Relaxed point defects in Sr3Ti2O7 (I4/mmm)

Each is one defect in a periodic cell, named by the atoms that it adds and removes. Nearby atoms may have rearranged, and its site needn't be the most stable one. Unless it was free, the lattice is the bulk crystal's, which may come from another functional.

O in place of one Sr atom (O64Sr26Ti18, charge -2), loosely relaxed in r2SCAN+rVV10:
108
Lattice="11.6716 0 0 0 11.6716 0 5.8358 5.8358 10.144" pbc="T T T"
Sr 7.83 3.844 0
Sr 0.015 3.865 0
Sr 0.006 7.792 -0.001
Sr 3.851 7.826 0.005
Sr 7.829 7.818 0.006
Sr 7.802 11.663 0
Sr 11.677 11.671 0.072
O 3.906 1.946 1.895
Ti 5.845 1.931 1.945
O 7.769 1.943 1.87
O 11.674 1.999 1.93
O 1.955 3.898 1.904
O 5.839 3.895 1.891
O 9.729 3.901 1.878
O 7.778 5.83 1.907
Ti 9.74 5.829 1.946
O 11.686 5.83 1.92
O 1.957 7.766 1.891
O 9.726 7.761 1.879
O 3.904 9.715 1.891
O 7.771 9.717 1.897
O 11.676 9.659 1.926
O 2.009 11.666 1.921
O 5.838 11.658 1.944
O 9.669 11.665 1.93
Ti 1.917 1.904 2.041
Ti 1.952 5.826 1.965
O 3.901 5.831 1.954
Ti 5.837 5.833 2.003
O 5.839 7.772 1.952
Ti 5.843 9.722 1.971
Ti 9.765 9.751 2.043
Ti 9.76 1.909 2.053
Ti 1.915 9.756 2.055
Sr 3.901 3.879 3.721
Sr 7.762 3.901 3.712
Sr 11.672 3.862 3.73
Sr 3.901 7.774 3.721
Sr 7.793 7.767 3.722
Sr 11.673 7.777 3.724
Sr 3.887 11.666 3.728
Sr 7.817 11.682 3.738
O 5.851 5.818 3.92
O 9.737 5.831 3.906
O 13.61 5.839 3.917
O 9.576 9.536 3.886
O 13.767 9.573 3.908
O 5.839 9.723 3.92
O 5.839 13.621 3.907
O 9.524 13.808 3.878
O 13.78 13.752 3.898
O 11.036 12.011 5.294
O 3.916 3.911 6.187
O 7.757 3.924 6.192
O 11.656 3.923 6.177
O 7.747 7.739 6.188
O 3.912 7.752 6.19
O 11.7 7.819 6.19
O 3.888 11.655 6.191
O 7.715 11.688 6.184
Sr 9.869 9.876 6.274
O 11.998 11.445 6.261
Sr 13.535 13.534 6.319
Sr 9.66 13.694 6.348
Sr 5.842 5.83 6.406
Sr 13.635 5.822 6.389
Sr 9.717 5.851 6.384
Sr 5.853 9.714 6.388
Sr 13.691 9.666 6.365
Sr 5.835 13.629 6.385
Ti 7.805 7.796 8.149
O 7.813 9.731 8.142
Ti 7.789 11.678 8.135
O 9.761 11.685 8.08
O 11.671 13.597 8.092
Ti 11.671 15.572 8.141
O 7.781 5.838 8.192
O 11.687 5.83 8.16
O 15.565 5.827 8.184
O 5.847 7.787 8.184
O 9.736 7.766 8.154
Ti 11.679 7.796 8.152
O 13.627 7.774 8.179
Ti 15.589 7.76 8.19
O 15.579 9.717 8.173
O 13.626 11.65 8.246
O 5.845 11.667 8.191
Ti 15.565 11.662 8.156
O 7.783 13.62 8.181
O 15.558 13.605 8.152
O 13.616 15.544 8.152
Ti 15.557 15.548 8.16
O 5.834 15.551 8.185
Ti 7.766 15.583 8.189
O 9.726 15.574 8.18
O 11.669 9.713 8.279
Ti 11.678 11.683 8.29
Sr 9.713 5.836 10.142
O 11.665 7.723 10.118
O 7.787 7.787 10.115
O 15.578 7.767 10.119
Sr 9.693 9.679 10.142
O 7.838 11.656 10.101
O 11.63 11.731 10.142
O 15.589 11.67 10.114
O 11.683 15.527 10.102
O 7.772 15.568 10.123
O 15.563 15.555 10.113

O in place of one Sr atom (O64Sr26Ti18, charge -4), loosely relaxed in r2SCAN+rVV10:
108
Lattice="11.6716 0 0 0 11.6716 0 5.8358 5.8358 10.144" pbc="T T T"
Sr 11.672 3.848 0.04
O 5.839 5.877 0.024
Sr -0.001 7.775 0
Sr 11.671 11.648 0.084
O 3.928 1.932 1.767
O 7.75 1.931 1.754
Ti 5.839 1.922 1.917
O 1.946 3.884 1.939
O 5.839 3.888 1.931
O 9.728 3.883 1.949
O 3.891 5.821 1.924
Ti 5.837 5.827 1.923
O 7.786 5.819 1.924
O 11.676 5.859 1.936
O 1.964 7.755 1.887
O 9.712 7.754 1.886
O 11.674 9.639 1.929
O 3.9 9.693 1.897
Ti 5.836 9.696 1.92
O 7.776 9.694 1.9
O 2.012 11.64 1.905
O 5.839 11.64 1.927
O 9.662 11.64 1.902
O 11.674 1.974 1.961
Ti 1.942 5.816 1.976
Ti 9.733 5.816 1.971
O 5.839 7.762 1.967
Ti 1.918 9.733 2.043
Ti 9.753 9.732 2.04
Ti 1.929 1.886 2.077
Ti 9.739 1.886 2.079
Sr 3.946 3.899 3.711
Sr 7.727 3.895 3.713
Sr 3.917 7.755 3.718
Sr 7.765 7.755 3.719
Sr 11.669 7.773 3.74
Sr 3.925 11.63 3.709
Sr 7.748 11.63 3.713
Sr 11.675 3.873 3.818
O 2.423 13.649 3.829
O 9.237 13.645 3.826
O 5.843 5.825 3.931
O 9.705 5.862 3.928
O 13.643 5.861 3.927
O 9.594 9.555 3.911
O 13.756 9.554 3.91
O 5.839 9.708 3.925
O 5.836 13.592 3.899
O 11.653 13.688 5.018
O 3.938 3.912 6.191
O 7.746 3.912 6.188
O 3.918 7.745 6.188
O 7.755 7.753 6.189
O 11.677 7.788 6.21
O 3.9 11.611 6.183
O 7.776 11.605 6.182
Sr 9.801 13.496 6.221
Sr 13.516 13.493 6.215
O 11.678 4.338 6.296
Sr 5.837 5.822 6.406
Sr 9.696 5.866 6.403
Sr 13.648 5.862 6.403
Sr 5.837 9.686 6.393
Sr 9.749 9.705 6.366
Sr 13.603 9.695 6.368
O 11.686 11.317 6.355
Sr 5.845 13.612 6.378
Ti 11.669 11.641 8.127
Ti 15.558 11.651 8.144
O 11.673 13.612 8.1
Ti 11.667 15.571 8.087
O 7.787 5.82 8.19
O 15.563 5.819 8.196
O 5.838 7.767 8.169
Ti 7.774 7.763 8.198
O 9.718 7.773 8.167
Ti 11.673 7.768 8.201
O 13.629 7.771 8.173
Ti 15.573 7.76 8.199
O 7.784 9.704 8.176
O 15.568 9.705 8.174
O 5.842 11.638 8.161
Ti 7.783 11.653 8.15
O 9.716 11.653 8.215
O 13.638 11.658 8.222
O 7.75 13.591 8.178
O 15.608 13.59 8.176
Ti 7.782 15.538 8.158
O 9.723 15.544 8.17
O 13.628 15.537 8.172
Ti 15.556 15.532 8.154
O 5.84 15.555 8.184
O 11.675 5.86 8.359
O 11.677 9.679 8.36
O 7.751 7.767 10.116
O 11.667 7.768 10.127
O 15.602 7.772 10.115
Sr 9.705 9.692 10.141
Sr 13.643 9.69 10.14
O 7.764 11.633 10.12
O 15.591 11.629 10.125
Sr 9.711 13.621 10.104
Sr 13.631 13.62 10.103
O 7.777 15.541 10.115
O 11.676 15.496 10.134
O 15.576 15.537 10.118
Sr 9.712 17.483 10.142
Sr 13.632 17.478 10.14

O in place of one Sr atom (O64Sr26Ti18, charge -1, atomic moments summing to 0.9 μB), loosely relaxed in r2SCAN+rVV10:
108
Lattice="11.6716 0 0 0 11.6716 0 5.8358 5.8358 10.144" pbc="T T T"
Sr 3.847 3.835 0.016
Sr 7.832 3.841 0.012
Sr 0.007 3.866 0.009
Sr 0.007 7.8 0.011
Sr 3.848 7.834 0.02
Sr 7.834 7.829 0.015
Sr 3.878 11.669 0.008
Sr 7.803 11.669 0.01
Sr 11.676 11.669 0.095
O 3.903 1.949 1.904
O 7.774 1.95 1.897
O 11.675 2.001 1.934
O 1.958 3.897 1.9
O 5.838 3.902 1.931
O 9.727 3.902 1.887
O 3.909 5.832 1.948
O 7.771 5.834 1.928
O 11.681 5.835 1.881
O 1.959 7.77 1.898
O 5.84 7.767 1.935
O 9.726 7.768 1.891
O 3.904 9.721 1.903
O 7.775 9.72 1.902
O 11.676 9.665 1.936
O 2.008 11.669 1.934
O 5.84 11.669 1.899
O 9.669 11.67 1.95
Ti 5.842 1.942 1.964
Ti 1.955 5.833 1.961
Ti 5.84 5.835 2.034
Ti 9.733 5.833 1.953
Ti 5.842 9.724 1.965
Ti 1.91 1.903 2.066
Ti 9.766 1.909 2.061
Ti 1.912 9.761 2.067
Ti 9.768 9.758 2.063
Sr 3.895 3.888 3.731
Sr 7.784 3.896 3.726
Sr 11.677 3.883 3.727
Sr 3.897 7.779 3.727
Sr 7.785 7.773 3.726
Sr 11.678 7.781 3.727
Sr 3.89 11.669 3.738
Sr 7.802 11.672 3.746
O 5.845 5.834 3.931
O 9.749 5.834 3.9
O 13.605 5.833 3.905
O 9.582 9.553 3.912
O 13.758 9.585 3.918
O 5.84 9.733 3.907
O 5.839 13.608 3.905
O 9.579 13.792 3.908
O 13.757 13.752 3.918
O 11.004 11.698 5.072
O 11.973 11.651 6.021
O 3.901 3.895 6.198
O 7.78 3.896 6.197
O 11.675 3.91 6.186
O 3.903 7.769 6.196
O 7.782 7.772 6.197
O 11.678 7.759 6.186
O 3.938 11.668 6.194
O 7.709 11.673 6.191
Sr 5.841 5.834 6.411
Sr 9.723 5.836 6.387
Sr 13.633 5.833 6.388
Sr 5.843 9.717 6.388
Sr 9.686 9.691 6.361
Sr 13.68 9.679 6.366
Sr 5.841 13.625 6.386
Sr 9.679 13.657 6.358
Sr 13.676 13.657 6.366
O 9.773 11.672 8.023
O 11.677 9.75 8.09
Ti 7.786 11.672 8.146
O 13.597 11.669 8.103
O 11.675 13.588 8.08
O 7.786 5.834 8.177
O 11.681 5.834 8.194
O 15.569 5.833 8.18
O 5.843 7.782 8.18
Ti 7.779 7.772 8.192
O 9.735 7.778 8.175
Ti 11.677 7.783 8.152
O 13.623 7.781 8.178
Ti 15.577 7.771 8.192
O 7.797 9.726 8.175
O 15.568 9.724 8.179
O 5.844 11.671 8.226
Ti 15.567 11.671 8.156
O 7.796 13.614 8.176
O 15.567 13.614 8.177
O 5.842 15.557 8.182
Ti 7.778 15.573 8.192
O 9.734 15.562 8.177
Ti 11.677 15.562 8.15
O 13.623 15.557 8.177
Ti 15.576 15.571 8.192
Ti 11.674 11.672 8.304
O 7.778 7.767 10.124
O 11.674 7.829 10.104
O 15.576 7.766 10.126
O 7.874 11.668 10.097
O 11.653 11.674 10.116
O 15.509 11.672 10.103
O 11.678 15.506 10.103
O 7.776 15.572 10.124
O 15.577 15.572 10.127

O in place of one Sr atom (O64Sr26Ti18, charge -3, atomic moments summing to 0.8 μB), loosely relaxed in r2SCAN+rVV10:
108
Lattice="11.6716 0 0 0 11.6716 0 5.8358 5.8358 10.144" pbc="T T T"
Sr 11.673 3.836 0.034
O 5.838 5.861 0.02
Sr 0.001 7.775 0
Sr 3.882 11.653 0.001
Sr 7.792 11.651 0
Sr 11.672 11.659 0.087
O 3.921 1.933 1.793
O 7.753 1.935 1.79
Ti 5.837 1.919 1.928
O 1.944 3.877 1.949
O 5.837 3.879 1.924
O 3.891 5.818 1.931
Ti 5.837 5.817 1.921
O 7.784 5.817 1.93
O 11.674 5.858 1.915
O 1.966 7.751 1.884
O 5.839 7.762 1.947
O 9.709 7.752 1.883
O 11.674 9.637 1.923
O 3.904 9.697 1.894
Ti 5.837 9.696 1.945
O 7.773 9.697 1.895
O 2.011 11.638 1.901
O 5.839 11.641 1.93
O 9.663 11.638 1.901
O 11.672 1.972 2.018
O 9.731 3.878 1.952
Ti 1.951 5.824 1.959
Ti 9.723 5.825 1.958
Ti 1.922 9.736 2.043
Ti 9.752 9.735 2.043
Ti 1.929 1.888 2.081
Ti 9.741 1.889 2.081
Sr 3.932 3.883 3.71
Sr 7.739 3.882 3.711
Sr 11.676 3.977 3.75
Sr 7.76 7.747 3.722
Sr 3.92 7.752 3.721
Sr 11.67 7.78 3.731
Sr 3.924 11.634 3.718
Sr 7.751 11.638 3.719
O 5.838 5.815 3.928
O 9.727 5.857 3.921
O 13.621 5.86 3.921
O 9.585 9.554 3.905
O 13.762 9.553 3.905
O 5.841 9.706 3.923
O 2.366 13.622 3.857
O 5.837 13.596 3.9
O 9.305 13.623 3.857
O 11.668 13.887 5.206
O 3.928 3.878 6.185
O 7.751 3.88 6.184
O 3.909 7.748 6.183
O 7.764 7.752 6.182
O 11.677 7.786 6.194
O 3.907 11.629 6.181
O 7.771 11.623 6.181
O 11.674 4.249 6.254
O 11.677 11.38 6.314
Sr 9.673 13.533 6.299
Sr 13.666 13.534 6.298
Sr 5.838 5.826 6.391
Sr 13.649 5.845 6.392
Sr 9.697 5.851 6.392
Sr 5.835 9.676 6.384
Sr 9.754 9.704 6.357
Sr 13.598 9.708 6.357
Sr 5.841 13.602 6.38
Ti 11.671 11.646 8.104
O 11.673 13.605 8.116
Ti 11.672 15.547 8.122
O 7.791 5.813 8.18
O 15.558 5.814 8.181
O 5.839 7.759 8.158
Ti 7.774 7.757 8.187
O 9.721 7.766 8.17
Ti 11.673 7.768 8.179
O 13.627 7.766 8.17
Ti 15.572 7.758 8.188
O 7.787 9.703 8.165
O 15.561 9.703 8.165
O 5.839 11.624 8.175
Ti 7.778 11.641 8.156
Ti 15.566 11.64 8.154
O 9.714 11.656 8.198
O 13.634 11.658 8.201
O 7.748 13.587 8.184
O 15.603 13.587 8.182
Ti 7.777 15.542 8.174
O 9.725 15.524 8.156
O 13.625 15.522 8.159
Ti 15.565 15.541 8.173
O 5.839 15.557 8.176
O 11.673 5.84 8.276
O 11.674 9.684 8.314
O 11.674 7.747 10.115
O 7.735 7.764 10.112
O 15.613 7.765 10.113
Sr 9.711 9.683 10.14
Sr 13.635 9.684 10.139
O 7.776 11.621 10.12
O 15.574 11.621 10.121
Sr 9.717 13.616 10.115
Sr 13.627 13.616 10.114
O 7.779 15.542 10.112
O 11.675 15.519 10.121
O 15.573 15.542 10.112

O in place of one Ti atom (O64Sr27Ti17, charge -2), loosely relaxed in r2SCAN+rVV10:
108
Lattice="11.6716 0 0 0 11.6716 0 5.8358 5.8358 10.144" pbc="T T T"
O 1.948 1.96 0.003
Sr 11.652 3.876 0.002
O 9.688 5.846 0.002
Sr 11.651 7.787 0
O 1.946 9.704 0.009
O 9.742 9.725 0.007
Sr 3.903 11.66 0.007
O 5.807 1.797 0.079
O 5.825 9.791 0.056
O 5.815 5.854 0.172
O 11.706 5.836 1.834
O 7.782 1.944 1.94
O 11.672 1.941 1.941
O 9.748 3.895 1.929
O 11.672 9.719 1.934
O 1.943 11.668 1.923
O 9.719 11.67 1.945
Ti 1.953 1.947 1.987
O 3.88 1.934 1.992
Ti 5.834 1.927 1.975
Ti 9.702 1.957 1.965
O 1.944 3.888 1.951
O 5.833 3.864 1.978
Ti 1.97 5.83 1.974
Ti 5.824 5.826 1.969
O 7.808 5.829 2.007
Ti 9.716 5.832 1.957
O 1.948 7.778 1.964
O 5.833 7.793 1.998
O 9.743 7.776 1.951
Ti 1.954 9.707 1.979
O 3.88 9.729 1.991
Ti 5.834 9.717 1.987
O 7.783 9.719 1.96
Ti 9.697 9.7 1.951
O 3.887 5.825 2.078
O 5.839 11.656 2.069
Sr 11.645 11.652 3.615
Sr 7.755 3.901 3.743
Sr 11.672 3.902 3.727
Sr 7.752 7.755 3.744
Sr 11.674 7.775 3.729
Sr 7.781 11.667 3.748
Sr 3.91 3.872 3.76
Sr 3.909 7.779 3.762
Sr 3.895 11.666 3.764
O 9.819 5.837 3.923
O 13.55 5.833 3.928
O 9.729 9.711 3.93
O 13.587 13.587 3.947
O 9.696 13.659 3.909
O 5.87 5.828 4.019
O 5.847 9.685 3.971
O 13.578 9.766 3.964
O 5.858 13.642 3.974
O 11.381 11.986 5.961
O 3.893 3.905 6.217
O 7.793 3.917 6.22
O 11.659 3.94 6.183
O 3.876 7.786 6.215
O 7.809 7.77 6.215
O 11.66 7.824 6.196
O 4.024 11.662 6.202
O 7.711 11.654 6.201
Sr 5.849 5.835 6.421
Sr 9.725 5.838 6.406
Sr 13.604 5.833 6.408
Sr 9.674 9.644 6.383
Sr 5.815 9.72 6.405
Sr 5.813 13.609 6.404
Sr 9.699 13.762 6.386
Sr 13.526 9.727 6.5
Sr 13.488 13.585 6.47
O 11.165 11.391 7.298
O 9.891 11.765 7.947
Ti 7.722 11.666 8.136
O 13.713 11.666 8.091
Ti 15.487 11.671 8.148
O 7.736 5.836 8.229
O 11.719 5.833 8.196
O 15.635 5.832 8.206
O 9.713 7.713 8.2
O 13.652 7.721 8.202
O 5.856 7.814 8.192
Ti 7.772 7.773 8.198
Ti 11.648 7.771 8.166
Ti 15.541 7.78 8.173
O 7.86 9.734 8.188
O 15.594 9.717 8.2
O 7.853 13.605 8.174
O 15.6 13.624 8.191
O 11.692 13.772 8.238
O 5.855 15.522 8.203
Ti 7.769 15.567 8.193
O 9.71 15.639 8.211
Ti 11.654 15.555 8.158
O 13.65 15.599 8.2
Ti 15.541 15.554 8.156
O 5.908 11.665 8.298
O 11.736 9.526 8.427
Sr 9.858 13.544 10.048
Sr 13.486 13.501 10.036
O 15.586 7.778 10.142
Sr 9.839 9.777 10.085
Sr 13.529 9.819 10.084
O 8.021 11.674 10.096
Sr 13.591 17.498 10.131
Sr 17.489 17.501 10.14

O in place of one Ti atom (O64Sr27Ti17, charge -4), loosely relaxed in r2SCAN+rVV10:
108
Lattice="11.6716 0 0 0 11.6716 0 5.8358 5.8358 10.144" pbc="T T T"
O 1.931 1.932 0.018
O 9.7 1.973 0.025
O 1.973 9.705 0.026
O 9.724 9.726 0.015
O 5.877 1.929 0.057
O 9.741 5.791 0.058
O 1.925 5.876 0.057
O 5.787 9.738 0.057
O 5.832 5.834 0.202
O 3.902 1.939 1.922
O 1.938 3.904 1.922
O 9.721 7.762 1.928
O 7.76 9.722 1.926
O 11.659 9.703 1.938
O 9.702 11.661 1.936
Ti 5.831 1.948 1.979
O 7.78 1.937 1.999
Ti 1.97 1.97 1.99
Ti 9.696 1.964 1.968
O 11.677 1.959 1.95
O 5.835 3.873 2.039
O 9.731 3.886 2.004
Ti 1.946 5.832 1.977
O 3.872 5.837 2.039
Ti 5.831 5.833 2.005
O 7.791 5.825 2.036
Ti 9.715 5.829 1.981
O 11.667 5.834 2.003
O 1.936 7.781 1.998
O 5.824 7.792 2.039
Ti 1.964 9.697 1.967
O 3.884 9.732 2.005
Ti 5.828 9.716 1.981
Ti 9.687 9.689 1.978
O 1.956 11.678 1.953
O 5.833 11.668 2.001
Sr 11.654 11.658 3.551
Sr 3.908 3.906 3.774
Sr 7.783 3.879 3.781
Sr 11.675 3.884 3.762
Sr 3.877 7.789 3.781
Sr 7.757 7.758 3.772
Sr 11.66 7.779 3.761
Sr 3.879 11.675 3.762
Sr 7.783 11.662 3.76
O 9.619 9.621 3.903
O 13.603 9.723 3.948
O 9.724 13.609 3.948
O 13.727 13.731 3.906
O 5.834 5.835 4.044
O 9.735 5.842 3.979
O 13.602 5.826 3.977
O 5.844 9.741 3.98
O 5.824 13.596 3.977
O 11.164 11.16 5.794
O 12.184 12.189 5.772
O 3.909 3.913 6.246
O 7.724 3.935 6.23
O 11.716 3.958 6.204
O 3.936 7.723 6.23
O 11.619 7.712 6.206
O 7.759 7.76 6.243
O 7.708 11.623 6.206
O 3.959 11.717 6.204
Sr 5.834 5.834 6.448
Sr 9.739 5.821 6.431
Sr 13.593 5.851 6.429
Sr 5.818 9.735 6.432
Sr 5.849 13.604 6.429
Sr 9.63 9.633 6.479
Sr 13.346 10.001 6.464
Sr 9.997 13.342 6.463
Sr 13.712 13.71 6.477
Ti 15.523 7.816 8.147
Ti 7.813 15.524 8.146
O 7.764 5.821 8.245
O 9.692 7.729 8.241
O 5.82 7.762 8.247
Ti 7.751 7.753 8.227
Ti 11.653 7.806 8.155
O 13.623 7.761 8.177
O 11.639 9.602 8.244
O 7.728 9.694 8.241
O 15.575 9.714 8.175
O 9.601 11.641 8.245
Ti 7.805 11.655 8.154
O 13.739 11.704 8.243
Ti 15.534 11.686 8.152
O 7.757 13.624 8.181
O 15.614 13.646 8.236
O 11.704 13.74 8.239
Ti 11.684 15.536 8.152
O 9.713 15.574 8.172
O 13.645 15.615 8.236
Ti 15.588 15.59 8.223
O 11.666 5.834 8.277
O 15.576 5.846 8.251
O 5.833 11.666 8.272
O 5.845 15.58 8.254
Sr 9.838 9.84 10.047
Sr 13.49 9.85 10.039
Sr 9.848 13.491 10.04
Sr 13.497 13.498 10.047
Sr 5.834 5.835 10.139
Sr 13.589 5.843 10.14
Sr 17.494 9.746 10.14
Sr 5.842 13.591 10.14
Sr 9.745 17.495 10.141

O in place of one Ti atom (O64Sr27Ti17, charge -1, atomic moments summing to 0.9 μB), loosely relaxed in r2SCAN+rVV10:
108
Lattice="11.6716 0 0 0 11.6716 0 5.8358 5.8358 10.144" pbc="T T T"
O 5.833 1.904 0.03
O 9.743 1.936 0.002
O 1.945 1.952 0.006
Sr 11.641 3.865 0.009
Sr 11.64 7.803 0.01
O 1.945 9.715 0.006
O 9.743 9.734 0.002
O 5.834 9.768 0.03
Sr 3.903 11.669 0.012
Sr 7.768 11.669 0.001
Sr 11.658 11.669 -0.001
O 5.794 5.834 0.156
O 11.698 5.832 1.837
O 11.672 1.936 1.944
O 9.74 3.889 1.944
Ti 9.706 5.833 1.948
O 9.741 7.778 1.943
O 11.673 9.73 1.945
O 1.939 11.669 1.935
Ti 1.945 1.946 1.987
O 3.883 1.939 1.977
Ti 5.835 1.94 1.991
O 7.783 1.941 1.96
Ti 9.7 1.956 1.966
O 1.947 3.885 1.953
O 5.833 3.868 1.997
Ti 1.961 5.831 1.978
Ti 5.817 5.83 1.965
O 7.798 5.833 1.99
O 1.946 7.779 1.955
O 5.835 7.797 1.995
Ti 1.947 9.715 1.988
O 3.883 9.726 1.975
Ti 5.835 9.721 1.988
O 7.784 9.726 1.962
Ti 9.702 9.707 1.967
O 5.837 11.67 1.996
O 9.727 11.669 1.954
O 3.881 5.833 2.069
Sr 7.757 3.908 3.743
Sr 11.671 3.902 3.728
Sr 7.763 7.754 3.745
Sr 11.664 7.762 3.731
Sr 11.644 11.669 3.656
Sr 3.905 3.888 3.761
Sr 3.907 7.778 3.762
Sr 3.895 11.663 3.757
Sr 7.781 11.671 3.758
O 9.791 5.829 3.915
O 13.556 5.833 3.925
O 9.739 9.727 3.936
O 9.739 13.617 3.935
O 5.869 5.836 4.021
O 5.846 9.726 3.958
O 13.578 9.764 3.961
O 5.844 13.613 3.959
O 13.581 13.575 3.96
O 11.383 11.668 6.145
O 3.883 3.882 6.211
O 7.805 3.89 6.214
O 11.664 3.932 6.174
O 11.67 7.739 6.179
O 3.88 7.785 6.213
O 7.801 7.779 6.216
O 4.024 11.675 6.191
O 7.756 11.667 6.217
Sr 5.841 5.832 6.417
Sr 9.736 5.839 6.391
Sr 13.607 5.832 6.394
Sr 9.693 9.585 6.378
Sr 5.813 9.72 6.392
Sr 5.82 13.624 6.393
Sr 9.693 13.749 6.376
Sr 13.57 9.702 6.455
Sr 13.566 13.64 6.455
O 11.265 11.656 7.577
O 9.948 11.673 7.953
O 13.695 11.668 8.068
Ti 15.471 11.672 8.137
O 7.726 5.834 8.21
O 11.712 5.837 8.199
O 15.622 5.836 8.196
O 9.713 7.692 8.207
O 13.64 7.749 8.2
O 5.854 7.823 8.191
Ti 7.779 7.772 8.19
Ti 11.66 7.765 8.163
Ti 15.551 7.786 8.168
O 11.658 9.58 8.203
O 7.881 9.744 8.187
O 15.592 9.719 8.197
Ti 7.675 11.672 8.151
O 7.884 13.597 8.187
O 15.589 13.623 8.194
O 11.663 13.762 8.2
O 5.854 15.514 8.194
Ti 7.778 15.572 8.188
O 9.713 15.647 8.203
Ti 11.659 15.569 8.157
O 13.641 15.596 8.2
Ti 15.549 15.56 8.167
O 5.89 11.67 8.286
Sr 9.817 9.753 10.107
Sr 13.481 9.822 10.051
O 8.005 11.669 10.093
O 15.517 11.67 10.135
Sr 13.482 13.516 10.05
Sr 9.818 13.582 10.105

O in place of one Ti atom (O64Sr27Ti17, charge -3, atomic moments summing to 0.9 μB), relaxed in r2SCAN+rVV10:
108
Lattice="11.6716 0 0 0 11.6716 0 5.8358 5.8358 10.144" pbc="T T T"
O 1.934 1.936 0.02
O 5.854 1.958 0.05
O 9.701 1.965 0.023
O 9.71 5.814 0.049
O 1.957 5.854 0.05
O 1.964 9.703 0.023
O 5.813 9.71 0.05
O 9.728 9.731 0.019
O 5.832 5.835 0.197
O 11.673 1.95 1.942
O 11.662 9.716 1.939
O 1.949 11.674 1.942
O 9.713 11.663 1.941
O 3.892 1.94 1.956
Ti 5.831 1.95 1.99
O 7.778 1.936 2
Ti 1.968 1.969 1.974
Ti 9.697 1.965 1.966
O 1.939 3.894 1.957
O 5.835 3.875 2.043
O 9.727 3.886 1.999
Ti 1.949 5.832 1.99
O 3.874 5.836 2.043
Ti 5.831 5.831 2.005
O 7.789 5.828 2.041
Ti 9.712 5.831 1.99
O 11.667 5.832 1.977
O 1.935 7.78 1.999
O 5.825 7.79 2.043
O 9.724 7.772 1.959
Ti 1.965 9.697 1.966
O 3.884 9.729 2.001
Ti 5.831 9.713 1.99
O 7.771 9.723 1.958
Ti 9.694 9.694 1.973
O 5.831 11.668 1.976
Sr 11.665 11.667 3.523
Sr 3.903 3.904 3.77
Sr 7.781 3.886 3.781
Sr 11.669 3.88 3.757
Sr 3.879 7.779 3.781
Sr 7.758 7.758 3.77
Sr 11.665 7.783 3.758
Sr 3.885 11.674 3.757
Sr 7.778 11.66 3.757
O 9.679 9.68 3.938
O 13.659 13.66 3.938
O 9.743 5.843 3.976
O 13.592 5.823 3.976
O 5.839 9.74 3.977
O 13.588 9.754 3.96
O 5.826 13.597 3.976
O 9.746 13.586 3.961
O 5.833 5.834 4.051
O 11.196 11.197 5.903
O 12.141 12.146 5.896
O 3.905 3.907 6.233
O 7.761 3.9 6.226
O 11.704 3.972 6.197
O 11.632 7.699 6.198
O 3.904 7.766 6.226
O 7.763 7.764 6.234
O 7.701 11.638 6.197
O 3.965 11.703 6.197
Sr 5.834 5.835 6.443
Sr 9.745 5.814 6.428
Sr 13.591 5.857 6.428
Sr 5.816 9.752 6.429
Sr 5.85 13.588 6.428
Sr 9.604 9.605 6.471
Sr 13.464 9.87 6.474
Sr 9.871 13.471 6.473
Sr 13.734 13.735 6.472
O 7.76 5.821 8.236
O 15.578 5.847 8.237
O 9.693 7.728 8.232
O 5.82 7.762 8.236
Ti 7.752 7.754 8.215
Ti 11.651 7.808 8.156
O 13.621 7.766 8.189
Ti 15.528 7.81 8.158
O 11.64 9.613 8.188
O 7.728 9.694 8.232
O 15.574 9.718 8.189
O 9.611 11.642 8.186
Ti 7.806 11.653 8.155
O 13.727 11.697 8.186
Ti 15.533 11.689 8.154
O 7.765 13.622 8.189
O 15.61 13.646 8.23
O 11.698 13.728 8.185
Ti 7.808 15.531 8.158
Ti 11.686 15.534 8.154
O 5.846 15.578 8.237
O 9.717 15.574 8.19
O 13.645 15.613 8.229
Ti 15.586 15.588 8.213
O 11.669 5.835 8.274
O 5.834 11.67 8.275
Sr 9.845 9.846 10.039
Sr 13.485 9.855 10.037
Sr 9.854 13.486 10.036
Sr 13.491 13.492 10.037
Sr 5.833 5.834 10.135
Sr 13.582 5.845 10.141
Sr 17.492 9.755 10.141
Sr 5.844 13.584 10.141
Sr 9.754 17.492 10.141
